Relaxed crystal structures

RbBiO2 (R-3m), relaxed in r2SCAN:
{"group": "R-3m", "cell": {"a": 3.631, "c": 19.645}, "sites": [["Rb", "3a", 0, 0, 0], ["Bi", "3b", 0, 0, 0.5], ["O", "6c", 0, 0, 0.2304]]}

Bi2O3 (P-3m1), relaxed in r2SCAN:
{"group": "P-3m1", "cell": {"a": 3.864, "c": 5.937}, "sites": [["Bi", "2d", "1/3", "2/3", 0.2441], ["O", "2d", "1/3", "2/3", 0.6311], ["O", "1a", 0, 0, 0]]}

Bi2O3 (R32), relaxed in r2SCAN:
{"group": "R32", "cell": {"a": 5.767, "c": 9.791}, "sites": [["Bi", "6c", 0, 0, 0.2278], ["O", "9d", 0.3609, 0, 0]]}

AgBiO2 (R-3m), relaxed in r2SCAN:
{"group": "R-3m", "cell": {"a": 3.653, "c": 19.11}, "sites": [["Ag", "3a", 0, 0, 0], ["Bi", "3b", 0, 0, 0.5], ["O", "6c", 0, 0, 0.1078]]}

AgBiO2 (R-3m), relaxed in HSE06:
{"group": "R-3m", "cell": {"a": 3.658, "c": 19.058}, "sites": [["Ag", "3a", 0, 0, 0], ["Bi", "3b", 0, 0, 0.5], ["O", "6c", 0, 0, 0.1082]]}

Bi2O3 (C2/m), relaxed in r2SCAN:
{"group": "C2/m", "cell": {"a": 10.755, "b": 3.512, "c": 4.367, "beta": 88.66}, "sites": [["Bi", "4i", 0.1329, 0.5, 0.2118], ["O", "4i", 0.228, 0.5, 0.7686], ["O", "2a", 0, 0, 0]]}

RbAgBi2O4 (P-3m1), relaxed in r2SCAN:
{"group": "P-3m1", "cell": {"a": 3.639, "c": 12.926}, "sites": [["Rb", "1a", 0, 0, 0], ["Ag", "1b", 0, 0, 0.5], ["Bi", "2d", "2/3", "1/3", 0.2533], ["O", "2d", "1/3", "2/3", 0.1563], ["O", "2c", 0, 0, 0.3406]]}
